Relaxed point defects in InGa3Sb4 (P-43m)

Each is one defect in a periodic cell, named by the atoms that it adds and removes. Nearby atoms may have rearranged, and its site needn't be the most stable one. Unless it was free, the lattice is the bulk crystal's, which may come from another functional.

Mo in place of one In atom (Ga18In5MoSb24, charge -2, atomic moments summing to 0.7 μB), relaxed in HSE06:
48
Lattice="-6.2118 -6.2118 6.2118 -6.2118 6.2118 6.2118 -6.2118 0 -12.4236" pbc="T T T"
Ga -9.333 0.015 -9.299
Sb -7.801 1.637 -7.836
Ga -9.325 3.155 -6.264
Ga -9.36 -3.132 -6.192
In -6.197 0.02 -6.233
Mo -12.427 6.079 -6.199
Sb -10.944 -4.755 -4.784
Sb -7.824 -1.58 -4.633
Sb -10.813 1.641 -4.629
Ga -12.368 -3.15 -3.19
Ga -6.223 -3.077 -3.112
Ga -9.315 0.029 -3.118
Ga -3.043 0.05 -3.064
Ga -12.447 3.154 -3.143
Sb -7.829 -4.604 -1.624
Sb -10.822 -1.593 -1.628
Sb -4.592 -1.594 -1.623
Sb -17.049 -1.46 -1.566
Sb -14.031 1.638 -1.628
Sb -7.793 1.615 -1.611
Sb -10.8 4.624 -1.628
Ga -9.308 -3.073 -0.012
In -12.443 0.011 -0.025
In -6.175 0.015 0.009
Ga -9.311 3.124 -0.01
Sb -10.786 -4.604 1.602
Sb -14.02 -1.601 1.606
Sb -7.796 -1.591 1.607
Sb -1.6 -1.495 1.575
Sb -10.827 1.616 1.594
Sb -4.588 1.645 1.61
Sb -7.82 4.622 1.605
Ga -15.567 0.045 3.04
Ga -12.395 -3.084 3.094
Ga -9.308 0.027 3.099
Ga -6.168 3.166 3.132
Ga -6.243 -3.147 3.159
Sb -10.789 -1.588 4.614
Sb -4.613 -1.603 4.612
Sb -7.804 1.638 4.606
Sb -7.65 -4.76 4.754
Ga -9.243 -3.143 6.164
In -12.418 0.015 6.211
In -6.205 0.007 6.203
Ga -9.304 3.139 6.238
Sb -7.792 -1.607 7.792
Sb -10.817 1.626 7.82
Ga -9.291 0.002 9.286

Ti in place of one Ga atom (Ga17In6Sb24Ti, charge +1), relaxed in r2SCAN+rVV10:
48
Lattice="-6.2118 -6.2118 6.2118 -6.2118 6.2118 6.2118 -6.2118 0 -12.4236" pbc="T T T"
Sb -7.886 1.605 -7.827
Ga -9.27 -3.089 -6.24
In -12.438 -0.023 -6.19
In -6.185 0.023 -6.243
Ga -9.37 3.118 -6.181
Sb -10.764 -4.595 -4.588
Sb -7.789 -1.583 -4.629
Sb -10.84 1.591 -4.599
Ti -12.429 -3.082 -3.094
Ga -9.256 0.045 -3.134
Ga -3.111 -0.014 -3.107
Ga -12.426 3.115 -3.109
Sb -7.785 -4.61 -1.609
Sb -10.722 -1.6 -1.61
Sb -4.605 -1.618 -1.608
Sb -14.012 1.598 -1.613
Sb -7.787 1.619 -1.599
Sb -10.808 4.605 -1.615
Ga -9.26 -3.131 0.033
In -12.415 -0.023 -0.024
In -6.209 -0.019 -0.009
In -0.03 0.025 0.026
Ga -9.314 3.102 -0.004
Sb -10.807 -4.606 1.601
Sb -14.011 -1.62 1.584
Sb -7.807 -1.593 1.62
Sb -1.616 -1.604 1.61
Sb -10.811 1.588 1.585
Sb -4.638 1.601 1.607
Sb -7.82 4.598 1.61
Ga -12.41 -3.107 3.093
Ga -6.227 -3.109 3.118
Ga -15.482 -0.03 3.121
Ga -9.323 -0.003 3.105
Ga -3.16 -0.036 3.089
Ga -12.408 3.102 3.081
Ga -6.227 3.103 3.128
Sb -7.833 -4.608 4.607
Sb -10.831 -1.594 4.596
Sb -4.628 -1.623 4.63
Sb -7.826 1.588 4.621
Sb -4.637 4.628 4.63
Ga -9.373 -3.129 6.181
In -12.429 -0.016 6.22
Ga -9.321 3.101 6.215
Sb -7.912 -1.602 7.828
Sb -10.847 1.619 7.81
Ga -9.381 0.045 9.346

Ti in place of one Ga atom (Ga17In6Sb24Ti, charge -1, atomic moments summing to 1.5 μB), relaxed in r2SCAN+rVV10:
48
Lattice="-6.2118 -6.2118 6.2118 -6.2118 6.2118 6.2118 -6.2118 0 -12.4236" pbc="T T T"
Sb -7.821 -1.587 -10.807
Sb -10.838 -1.633 -7.773
Sb -7.903 1.569 -7.784
In -12.404 -6.203 -6.195
Ga -9.268 -3.135 -6.223
In -6.231 0.004 -6.231
Ga -9.366 3.078 -6.196
Sb -10.741 -4.635 -4.631
Sb -7.797 -1.602 -4.604
Sb -10.843 1.589 -4.59
Ti -12.43 -3.107 -3.101
Ga -6.217 -3.11 -3.093
Ga -9.277 0.031 -3.094
Ga -3.112 -0.003 -3.106
Ga -12.429 3.104 -3.108
Sb -7.807 -4.624 -1.593
Sb -10.727 -1.579 -1.588
Sb -4.609 -1.606 -1.598
Sb -14.009 1.588 -1.624
Sb -7.784 1.638 -1.609
Sb -10.817 4.62 -1.62
Ga -9.278 -3.085 0.019
In -12.386 -0.016 -0.025
In -6.224 -0.004 -0.002
Ga -9.325 3.115 -0.01
Sb -10.802 -4.616 1.58
Sb -14.007 -1.629 1.564
Sb -7.805 -1.595 1.636
Sb -10.829 1.618 1.601
Sb -4.617 1.589 1.596
Sb -7.817 4.606 1.604
Ga -12.404 -3.106 3.067
Ga -6.235 -3.105 3.147
Ga -15.487 -0.031 3.07
Ga -9.322 0.02 3.102
Ga -3.154 -0.033 3.143
Ga -6.21 3.1 3.099
Sb -7.838 -4.616 4.629
Sb -10.834 -1.594 4.575
Sb -7.811 1.612 4.607
Sb -4.627 4.61 4.606
Ga -9.361 -3.085 6.191
In -12.415 -0.007 6.215
In -6.248 -0.017 6.233
Ga -9.31 3.113 6.222
Sb -7.91 -1.579 7.797
Sb -10.854 1.64 7.819
Ga -9.363 0.03 9.299

Ti in place of one Ga atom (Ga17In6Sb24Ti, charge -3, atomic moments summing to 1.6 μB), relaxed in r2SCAN+rVV10:
48
Lattice="-6.2118 -6.2118 6.2118 -6.2118 6.2118 6.2118 -6.2118 0 -12.4236" pbc="T T T"
Sb -7.81 -1.577 -10.811
Sb -10.857 -1.643 -7.776
Sb -7.988 1.538 -7.725
Ga -9.256 -3.147 -6.246
In -12.463 -0.02 -6.165
In -6.25 -0.015 -6.22
Ga -9.396 3.102 -6.172
Sb -10.737 -4.573 -4.617
Sb -14.03 -1.66 -4.592
Sb -7.819 -1.622 -4.596
Sb -10.842 1.597 -4.563
Ga -6.216 -3.102 -3.089
Ga -9.293 0.009 -3.058
Ga -3.116 0.001 -3.106
Ga -12.437 3.093 -3.102
Ti -12.469 -3.248 -3.03
Sb -14.014 1.571 -1.651
Sb -7.802 -4.624 -1.592
Sb -10.76 -1.677 -1.646
Sb -4.626 -1.575 -1.588
Sb -7.819 1.702 -1.615
Sb -10.815 4.631 -1.635
In -12.349 -0.033 -0.086
Ga -9.274 -3.072 0.012
In -18.572 0.023 0.029
In -6.252 0.047 -0.024
Ga -9.342 3.149 0.019
Sb -13.986 -1.615 1.548
Sb -10.804 -4.619 1.57
Sb -7.797 -1.568 1.632
Sb -10.846 1.608 1.603
Sb -4.616 1.588 1.592
Sb -7.809 4.637 1.604
Ga -15.478 -0.007 3.04
Ga -12.39 -3.092 3.067
Ga -6.25 -3.119 3.147
Ga -9.314 0.045 3.098
Ga -3.181 -0.048 3.135
Ga -6.207 3.108 3.086
Sb -7.842 -4.641 4.641
Sb -10.816 -1.573 4.576
Sb -7.797 1.615 4.604
Sb -4.622 4.61 4.595
Ga -9.334 -3.072 6.202
In -12.395 0.014 6.22
Ga -9.301 3.145 6.198
Sb -10.822 1.66 7.817
Ga -9.322 -0.013 9.249

Ti in place of one Ga atom (Ga17In6Sb24Ti, charge -2, atomic moments summing to 2 μB), relaxed in r2SCAN+rVV10:
48
Lattice="-6.2118 -6.2118 6.2118 -6.2118 6.2118 6.2118 -6.2118 0 -12.4236" pbc="T T T"
Sb -7.81 -1.576 -10.809
Sb -10.858 -1.655 -7.762
Sb -7.996 1.532 -7.74
In -12.386 -6.179 -6.194
Ga -9.248 -3.149 -6.235
In -6.241 0.011 -6.225
Ga -9.402 3.099 -6.176
Sb -10.724 -4.612 -4.625
Sb -14.019 -1.643 -4.58
Sb -7.816 -1.593 -4.603
Sb -10.851 1.584 -4.575
Ga -6.229 -3.096 -3.099
Ga -9.295 0.019 -3.064
Ga -3.113 -0.002 -3.109
Ga -12.431 3.097 -3.104
Ti -12.453 -3.257 -3.035
Sb -7.807 -4.619 -1.6
Sb -10.778 -1.634 -1.641
Sb -4.621 -1.598 -1.596
Sb -14.005 1.569 -1.646
Sb -7.798 1.668 -1.609
Sb -10.819 4.636 -1.627
In -12.358 -0.022 -0.055
Ga -9.288 -3.06 -0.005
In -6.229 0.027 -0.008
Ga -9.327 3.141 -0.002
Sb -10.794 -4.608 1.569
Sb -13.985 -1.627 1.55
Sb -7.805 -1.582 1.627
Sb -10.837 1.632 1.599
Sb -4.613 1.598 1.6
Sb -7.806 4.621 1.599
Ga -15.472 -0.03 3.046
Ga -12.389 -3.102 3.071
Ga -6.247 -3.116 3.143
Ga -3.192 -0.064 3.14
Ga -9.319 0.047 3.098
Ga -6.203 3.112 3.096
Sb -7.851 -4.617 4.635
Sb -10.812 -1.586 4.581
Sb -7.804 1.629 4.605
Ga -9.326 -3.058 6.22
In -12.404 0.01 6.208
In -6.262 -0.02 6.242
Ga -9.309 3.134 6.215
Sb -10.835 1.647 7.817
Ga -9.321 -0.004 9.254
Sb -10.834 -1.586 10.809

Ti in place of one Ga atom (Ga17In6Sb24Ti, atomic moments summing to 0.9 μB), relaxed in r2SCAN+rVV10:
48
Lattice="-6.2118 -6.2118 6.2118 -6.2118 6.2118 6.2118 -6.2118 0 -12.4236" pbc="T T T"
Sb -7.829 -1.593 -10.805
Sb -10.841 -1.635 -7.78
Sb -7.921 1.592 -7.809
In -6.199 0.034 -6.255
In -12.439 -6.177 -6.175
Ga -9.26 -3.113 -6.231
In -12.448 -0.037 -6.175
Ga -9.379 3.098 -6.187
Sb -10.73 -4.611 -4.607
Sb -7.779 -1.579 -4.632
Sb -10.845 1.59 -4.591
Ti -12.427 -3.094 -3.091
Ga -9.253 0.043 -3.12
Ga -3.111 -0.01 -3.107
Ga -12.429 3.111 -3.108
Sb -7.787 -4.621 -1.606
Sb -10.694 -1.591 -1.608
Sb -4.606 -1.618 -1.61
Sb -14.01 1.591 -1.622
Sb -7.78 1.633 -1.608
Sb -10.809 4.615 -1.623
Ga -9.255 -3.109 0.023
In -12.404 -0.037 -0.042
In -6.216 -0.015 -0.011
Ga -9.32 3.108 -0.01
Sb -10.796 -4.608 1.587
Sb -14.008 -1.632 1.571
Sb -7.804 -1.592 1.628
Sb -10.821 1.591 1.58
Sb -4.637 1.59 1.606
Sb -7.818 4.596 1.611
Ga -12.4 -3.106 3.077
Ga -6.239 -3.106 3.137
Ga -15.475 -0.032 3.088
Ga -9.322 0.009 3.103
Ga -3.166 -0.036 3.124
Ga -12.417 3.101 3.086
Ga -6.22 3.101 3.125
Sb -7.845 -4.608 4.623
Sb -10.832 -1.593 4.586
Sb -7.818 1.592 4.627
Sb -4.643 4.63 4.633
Ga -9.379 -3.107 6.193
In -12.422 -0.014 6.22
Ga -9.316 3.107 6.222
Sb -7.933 -1.594 7.825
Sb -10.859 1.635 7.818
Ga -9.385 0.042 9.324

Ti in place of one Ga atom (Ga17In6Sb24Ti, charge +1), relaxed in HSE06:
48
Lattice="-6.2118 -6.2118 6.2118 -6.2118 6.2118 6.2118 -6.2118 0 -12.4236" pbc="T T T"
Sb -7.877 1.613 -7.83
Ga -9.276 -3.084 -6.237
In -12.432 -0.023 -6.189
In -6.18 0.024 -6.244
Ga -9.363 3.124 -6.186
Sb -10.771 -4.589 -4.587
Sb -7.788 -1.586 -4.628
Sb -10.837 1.6 -4.602
Ti -12.428 -3.091 -3.096
Ga -9.265 0.041 -3.141
Ga -3.108 -0.009 -3.105
Ga -12.426 3.114 -3.106
Sb -7.789 -4.608 -1.612
Sb -10.737 -1.61 -1.622
Sb -4.603 -1.613 -1.609
Sb -14.015 1.603 -1.608
Sb -7.795 1.614 -1.606
Sb -10.808 4.606 -1.615
Ga -9.267 -3.133 0.027
In -12.419 -0.024 -0.026
In -6.212 -0.017 -0.009
In -0.033 0.025 0.029
Ga -9.315 3.101 -0.005
Sb -10.807 -4.606 1.602
Sb -14.013 -1.618 1.59
Sb -7.811 -1.596 1.617
Sb -1.616 -1.607 1.612
Sb -10.814 1.586 1.584
Sb -4.636 1.6 1.61
Sb -7.822 4.598 1.608
Ga -12.411 -3.108 3.095
Ga -6.226 -3.11 3.115
Ga -15.488 -0.023 3.122
Ga -9.32 0.001 3.107
Ga -3.152 -0.029 3.089
Ga -12.407 3.103 3.084
Ga -6.23 3.103 3.125
Sb -7.83 -4.605 4.611
Sb -10.828 -1.596 4.596
Sb -4.627 -1.62 4.624
Sb -7.822 1.588 4.626
Sb -4.638 4.625 4.629
Ga -9.37 -3.132 6.186
In -12.428 -0.014 6.219
Ga -9.323 3.101 6.215
Sb -7.897 -1.612 7.835
Sb -10.84 1.613 7.816
Ga -9.373 0.038 9.351

Ti in place of one Ga atom (Ga17In6Sb24Ti, atomic moments summing to 0.9 μB), relaxed in HSE06:
48
Lattice="-6.2118 -6.2118 6.2118 -6.2118 6.2118 6.2118 -6.2118 0 -12.4236" pbc="T T T"
Sb -7.829 -1.595 -10.803
Sb -10.843 -1.635 -7.782
Sb -7.921 1.593 -7.811
In -6.205 0.03 -6.255
In -12.433 -6.181 -6.173
Ga -9.266 -3.114 -6.23
In -12.45 -0.036 -6.173
Ga -9.375 3.098 -6.19
Sb -10.729 -4.613 -4.605
Sb -7.784 -1.589 -4.627
Sb -10.843 1.594 -4.591
Ti -12.427 -3.094 -3.094
Ga -9.257 0.041 -3.122
Ga -3.108 -0.004 -3.106
Ga -12.427 3.111 -3.105
Sb -7.794 -4.617 -1.611
Sb -10.694 -1.593 -1.61
Sb -4.606 -1.611 -1.608
Sb -14.01 1.594 -1.62
Sb -7.783 1.632 -1.614
Sb -10.808 4.616 -1.622
Ga -9.26 -3.108 0.021
In -12.4 -0.037 -0.044
In -6.217 -0.01 -0.008
Ga -9.32 3.107 -0.011
Sb -10.799 -4.61 1.585
Sb -14.007 -1.633 1.571
Sb -7.805 -1.593 1.629
Sb -10.823 1.592 1.582
Sb -4.632 1.595 1.61
Sb -7.821 4.601 1.607
Ga -12.4 -3.106 3.077
Ga -6.237 -3.108 3.134
Ga -15.477 -0.031 3.086
Ga -9.32 0.013 3.106
Ga -3.165 -0.034 3.124
Ga -12.414 3.101 3.091
Ga -6.226 3.102 3.12
Sb -7.838 -4.609 4.626
Sb -10.832 -1.594 4.586
Sb -7.816 1.594 4.629
Sb -4.643 4.622 4.626
Ga -9.375 -3.107 6.193
In -12.423 -0.009 6.218
Ga -9.318 3.108 6.221
Sb -7.936 -1.595 7.823
Sb -10.852 1.63 7.823
Ga -9.379 0.037 9.329

Ti in place of one Ga atom (Ga17In6Sb24Ti, charge -1, atomic moments summing to 1.6 μB), relaxed in HSE06:
48
Lattice="-6.2118 -6.2118 6.2118 -6.2118 6.2118 6.2118 -6.2118 0 -12.4236" pbc="T T T"
Sb -7.823 -1.59 -10.805
Sb -10.842 -1.641 -7.777
Sb -7.907 1.557 -7.78
Ga -9.275 -3.142 -6.221
In -6.237 -0.003 -6.227
Ga -9.363 3.069 -6.201
Sb -10.736 -4.649 -4.638
Sb -7.802 -1.611 -4.597
Sb -10.842 1.594 -4.586
Ti -12.427 -3.101 -3.101
Ga -6.216 -3.109 -3.09
Ga -9.279 0.03 -3.09
Ga -3.108 0.003 -3.104
Ga -12.427 3.106 -3.105
Sb -7.816 -4.62 -1.6
Sb -10.718 -1.566 -1.573
Sb -4.609 -1.601 -1.599
Sb -14.01 1.592 -1.626
Sb -7.784 1.64 -1.614
Sb -10.812 4.621 -1.62
Ga -9.28 -3.082 0.02
In -18.611 0 0.014
In -12.388 -0.012 -0.021
In -6.222 -0.001 0.001
Ga -9.324 3.115 -0.01
Sb -10.802 -4.62 1.578
Sb -14.007 -1.639 1.565
Sb -7.806 -1.595 1.639
Sb -10.828 1.619 1.605
Sb -4.61 1.593 1.6
Sb -7.818 4.612 1.599
Ga -12.401 -3.107 3.065
Ga -6.238 -3.107 3.145
Ga -15.485 -0.033 3.062
Ga -9.321 0.024 3.107
Ga -3.154 -0.035 3.149
Ga -6.213 3.103 3.091
Sb -7.835 -4.617 4.635
Sb -10.836 -1.595 4.574
Sb -7.809 1.62 4.606
Sb -4.623 4.6 4.597
Ga -9.359 -3.08 6.191
In -12.417 0 6.212
In -6.248 -0.013 6.228
Ga -9.314 3.115 6.222
Sb -7.916 -1.566 7.784
Sb -10.852 1.64 7.825
Ga -9.361 0.027 9.298

Ti in place of one Ga atom (Ga17In6Sb24Ti, charge -3), relaxed in HSE06:
48
Lattice="-6.2118 -6.2118 6.2118 -6.2118 6.2118 6.2118 -6.2118 0 -12.4236" pbc="T T T"
Sb -7.833 -1.569 -10.8
Sb -10.842 -1.614 -7.776
Sb -7.921 1.594 -7.752
In -12.394 -6.177 -6.17
Ga -9.309 -3.152 -6.22
In -12.457 -0.013 -6.164
In -6.255 -0.01 -6.222
Ga -9.391 3.103 -6.186
Sb -10.831 -4.523 -4.567
Sb -14.045 -1.61 -4.562
Sb -7.828 -1.641 -4.592
Sb -10.854 1.617 -4.557
Ga -6.212 -3.091 -3.076
Ga -9.29 0.022 -3.078
Ga -3.114 0.008 -3.115
Ga -12.467 3.099 -3.081
Ti -12.445 -3.086 -2.992
Sb -7.808 -4.604 -1.594
Sb -10.694 -1.635 -1.571
Sb -4.616 -1.569 -1.575
Sb -14.034 1.562 -1.617
Sb -7.821 1.715 -1.636
Sb -10.822 4.623 -1.637
In -12.366 -0.026 -0.049
In -6.256 0.06 -0.028
Ga -9.346 3.143 0.004
Ga -9.24 -3.103 0.05
Sb -10.818 -4.604 1.577
Sb -14.031 -1.601 1.56
Sb -7.782 -1.569 1.643
Sb -10.848 1.633 1.607
Sb -4.62 1.569 1.602
Sb -7.814 4.614 1.609
Ga -15.531 0.032 3.039
Ga -12.406 -3.065 3.058
Ga -9.33 0.042 3.091
Ga -6.21 3.093 3.098
Ga -6.244 -3.101 3.165
Ga -3.158 -0.013 3.157
Sb -7.857 -4.625 4.639
Sb -10.811 -1.59 4.562
Sb -7.817 1.608 4.614
Sb -4.65 4.62 4.619
Ga -9.337 -3.064 6.229
In -12.414 -0.018 6.197
Ga -9.321 3.132 6.223
Sb -10.86 1.631 7.822
Ga -9.351 -0.001 9.283

Ti in place of one Ga atom (Ga17In6Sb24Ti, charge -2, atomic moments summing to 2 μB), relaxed in HSE06:
48
Lattice="-6.2118 -6.2118 6.2118 -6.2118 6.2118 6.2118 -6.2118 0 -12.4236" pbc="T T T"
Sb -7.813 -1.574 -10.809
Sb -7.967 1.526 -7.752
In -12.382 -6.188 -6.201
Ga -9.266 -3.153 -6.229
In -6.249 -0.001 -6.212
Ga -9.385 3.081 -6.187
Sb -10.724 -4.634 -4.624
Sb -7.826 -1.611 -4.593
Sb -10.85 1.591 -4.573
Ti -12.448 -3.213 -3.052
Ga -6.225 -3.097 -3.097
Ga -9.29 0.022 -3.068
Ga -3.11 0.001 -3.108
Ga -12.435 3.1 -3.1
Sb -7.81 -4.615 -1.605
Sb -10.748 -1.617 -1.614
Sb -4.617 -1.599 -1.597
Sb -14.009 1.572 -1.641
Sb -7.797 1.668 -1.608
Sb -10.821 4.639 -1.625
Ga -9.283 -3.067 0.005
In -12.36 -0.017 -0.047
In -6.223 0.03 -0.009
Ga -9.327 3.14 -0.006
Sb -10.799 -4.608 1.573
Sb -13.99 -1.632 1.553
Sb -7.799 -1.583 1.627
Sb -10.831 1.633 1.604
Sb -4.608 1.597 1.607
Sb -7.811 4.615 1.6
Ga -15.474 -0.032 3.049
Ga -12.393 -3.103 3.072
Ga -6.248 -3.121 3.141
Ga -3.185 -0.058 3.147
Ga -9.316 0.045 3.099
Ga -6.201 3.114 3.094
Sb -7.848 -4.618 4.634
Sb -10.818 -1.585 4.574
Sb -7.803 1.633 4.601
Sb -4.651 -1.655 4.651
Ga -9.336 -3.066 6.209
In -12.413 0.01 6.208
In -6.259 -0.017 6.24
Ga -9.309 3.133 6.214
Sb -7.851 -1.619 7.82
Sb -10.838 1.647 7.813
Ga -9.33 0.005 9.264
Sb -10.823 -1.599 10.809

Mn in place of one In atom (Ga18In5MnSb24, charge +4, atomic moments summing to 2.7 μB), loosely relaxed in r2SCAN+rVV10:
48
Lattice="-6.2118 -6.2118 6.2118 -6.2118 6.2118 6.2118 -6.2118 0 -12.4236" pbc="T T T"
Sb -7.846 1.654 -7.821
Ga -9.326 -3.116 -6.252
Mn -12.423 -6.208 -6.208
In -6.232 -0.002 -6.209
Ga -9.335 3.128 -6.17
Sb -10.881 -4.691 -4.699
Sb -7.839 -1.628 -4.618
Sb -10.798 1.592 -4.607
Ga -12.458 -3.136 -3.151
Ga -12.354 3.141 -3.152
Ga -15.528 -0.017 -3.104
Ga -9.302 -0.014 -3.099
Ga -3.109 -0.004 -3.08
Ga -6.208 3.1 -3.095
Sb -14.018 1.671 -1.658
Sb -7.822 -4.616 -1.629
Sb -10.803 -1.658 -1.647
Sb -4.63 -1.593 -1.603
Sb -7.815 1.598 -1.59
Sb -10.81 4.64 -1.609
Sb -17.093 -1.507 -1.518
In -12.409 -0.014 -0.062
Ga -9.319 -3.137 -0.002
Ga -9.318 3.121 0
In -6.221 -0.013 0.057
Sb -1.55 -1.509 1.516
Sb -10.817 -4.615 1.622
Sb -7.827 -1.658 1.636
Sb -13.998 -1.593 1.599
Sb -10.815 1.599 1.594
Sb -7.827 4.649 1.6
Sb -4.613 1.675 1.652
Ga -6.18 -3.143 3.14
Ga -15.524 -0.01 3.075
Ga -9.331 -0.019 3.095
Ga -3.103 -0.015 3.096
Ga -12.434 3.101 3.092
Ga -6.283 3.145 3.136
Sb -10.791 -1.634 4.61
Sb -4.607 -1.591 4.6
Sb -7.83 1.59 4.596
Sb -7.752 -4.693 4.701
Ga -9.299 -3.114 6.245
In -12.396 -0.004 6.194
In -6.203 0.024 6.202
Ga -9.296 3.12 6.161
Sb -7.81 -1.579 7.811
Sb -10.788 1.648 7.818

Mn in place of one In atom (Ga18In5MnSb24, charge +2, atomic moments summing to 2.7 μB), loosely relaxed in r2SCAN+rVV10:
48
Lattice="-6.2118 -6.2118 6.2118 -6.2118 6.2118 6.2118 -6.2118 0 -12.4236" pbc="T T T"
Ga -9.319 0.041 -9.312
Sb -7.829 1.632 -7.797
Mn -12.424 -6.199 -6.207
Ga -9.316 -3.109 -6.248
In -6.227 -0.006 -6.203
Ga -9.332 3.143 -6.178
Sb -10.868 -4.693 -4.683
Sb -14.029 -1.593 -4.6
Sb -7.828 -1.627 -4.611
Sb -10.801 1.601 -4.607
Ga -12.45 -3.128 -3.128
Ga -9.297 -0.017 -3.098
Ga -3.124 -0.026 -3.105
Ga -6.211 3.084 -3.101
Ga -12.366 3.151 -3.141
Sb -7.818 -4.611 -1.624
Sb -10.8 -1.643 -1.633
Sb -4.639 -1.593 -1.605
Sb -14.012 1.646 -1.647
Sb -7.807 1.59 -1.591
Sb -10.807 4.629 -1.593
Sb -17.089 -1.5 -1.529
In -12.416 -0.006 -0.062
Ga -9.315 -3.136 -0.005
Ga -9.315 3.092 -0.005
In -6.214 -0.006 0.054
Sb -1.556 -1.505 1.533
Sb -10.816 -4.611 1.611
Sb -13.99 -1.591 1.598
Sb -7.826 -1.643 1.625
Sb -10.818 1.59 1.587
Sb -4.623 1.651 1.645
Sb -7.828 4.636 1.585
Ga -6.188 -3.132 3.12
Ga -15.511 -0.031 3.097
Ga -9.334 -0.023 3.092
Ga -12.421 3.082 3.091
Ga -6.274 3.156 3.13
Sb -10.803 -1.633 4.602
Sb -4.602 -1.602 4.593
Sb -7.833 1.6 4.599
Sb -7.765 -4.696 4.683
Ga -9.312 -3.11 6.242
In -12.401 -0.007 6.189
In -6.207 0.014 6.205
Ga -9.299 3.14 6.173
Sb -10.807 1.628 7.795
Ga -9.314 0.04 9.306

Mn in place of one In atom (Ga18In5MnSb24, atomic moments summing to 3.8 μB), relaxed in r2SCAN+rVV10:
48
Lattice="-6.2118 -6.2118 6.2118 -6.2118 6.2118 6.2118 -6.2118 0 -12.4236" pbc="T T T"
Sb -7.854 1.63 -7.802
Ga -9.344 -3.173 -6.221
In -6.25 -0.006 -6.222
Ga -9.34 3.185 -6.218
Sb -10.851 -4.745 -4.64
Sb -7.845 -1.638 -4.625
Sb -10.82 1.638 -4.629
Ga -12.418 -3.173 -3.142
Ga -9.327 0.002 -3.134
Ga -3.136 0.002 -3.135
Ga -6.209 3.103 -3.105
Ga -12.408 3.179 -3.144
Sb -14.003 1.628 -1.654
Sb -7.794 -4.607 -1.592
Sb -10.817 -1.631 -1.642
Sb -4.629 -1.584 -1.614
Sb -17.058 -1.452 -1.573
Sb -7.815 1.584 -1.606
Sb -10.806 4.625 -1.591
Ga -9.319 -3.107 -0.004
In -12.411 0.002 -0.04
In -6.22 -0.002 0.038
Ga -9.314 3.096 -0.003
Sb -10.841 -4.609 1.584
Sb -14.003 -1.584 1.608
Sb -7.817 -1.634 1.637
Sb -1.576 -1.45 1.576
Sb -10.813 1.588 1.602
Sb -4.629 1.63 1.642
Sb -7.823 4.628 1.588
Ga -6.216 -3.177 3.134
Ga -15.497 -0.001 3.129
Ga -9.307 0.003 3.128
Ga -3.15 0.003 3.146
Ga -12.425 3.102 3.098
Ga -6.22 3.18 3.135
Sb -7.789 -4.744 4.641
Sb -10.79 -1.635 4.618
Sb -4.633 -1.636 4.625
Sb -7.808 1.64 4.621
Mn -6.212 -6.209 6.208
Ga -9.29 -3.168 6.208
In -12.383 -0.002 6.212
In -6.21 0.014 6.208
Ga -9.287 3.186 6.208
Sb -7.789 -1.634 7.789
Sb -10.776 1.628 7.798
Ga -9.272 -0.005 9.272

Mn in place of one In atom (Ga18In5MnSb24, charge -2, atomic moments summing to 3.9 μB), relaxed in r2SCAN+rVV10:
48
Lattice="-6.2118 -6.2118 6.2118 -6.2118 6.2118 6.2118 -6.2118 0 -12.4236" pbc="T T T"
Sb -7.728 -1.509 -10.896
Ga -9.285 -0.033 -9.346
Sb -10.809 -1.596 -7.822
Sb -7.811 1.596 -7.83
Ga -9.353 3.123 -6.273
Ga -9.347 -3.129 -6.191
In -6.199 0.004 -6.225
Sb -10.878 -4.688 -4.676
Sb -7.822 -1.592 -4.618
Sb -10.819 1.61 -4.618
Ga -12.399 -3.134 -3.147
Ga -6.214 -3.086 -3.108
Ga -9.323 0.017 -3.108
Ga -3.087 0.025 -3.09
Ga -12.468 3.115 -3.139
Sb -7.817 -4.585 -1.606
Sb -10.826 -1.603 -1.618
Sb -4.582 -1.62 -1.604
Sb -14.04 1.594 -1.61
Sb -7.807 1.614 -1.595
Sb -10.82 4.597 -1.627
Ga -9.319 -3.085 -0.002
In -12.439 -0.01 0
In -6.195 -0.013 -0.003
Ga -9.317 3.121 -0.001
Sb -10.817 -4.588 1.604
Sb -14.05 -1.62 1.599
Sb -7.809 -1.606 1.615
Sb -10.831 1.619 1.593
Sb -4.59 1.596 1.6
Sb -7.81 4.6 1.62
Ga -12.425 -3.09 3.103
Ga -6.227 -3.132 3.138
Ga -15.544 0.026 3.085
Ga -9.318 0.015 3.1
Ga -6.162 3.115 3.132
Sb -10.812 -1.596 4.612
Sb -7.814 1.607 4.607
Sb -7.745 -4.688 4.666
Mn -6.211 -6.188 6.212
Ga -9.281 -3.13 6.18
In -12.433 0.005 6.217
In -6.212 -0.008 6.208
Ga -9.279 3.119 6.261
Sb -7.821 -1.599 7.818
Sb -10.816 1.595 7.821
Ga -9.346 -0.036 9.337
Sb -10.909 -1.504 10.892
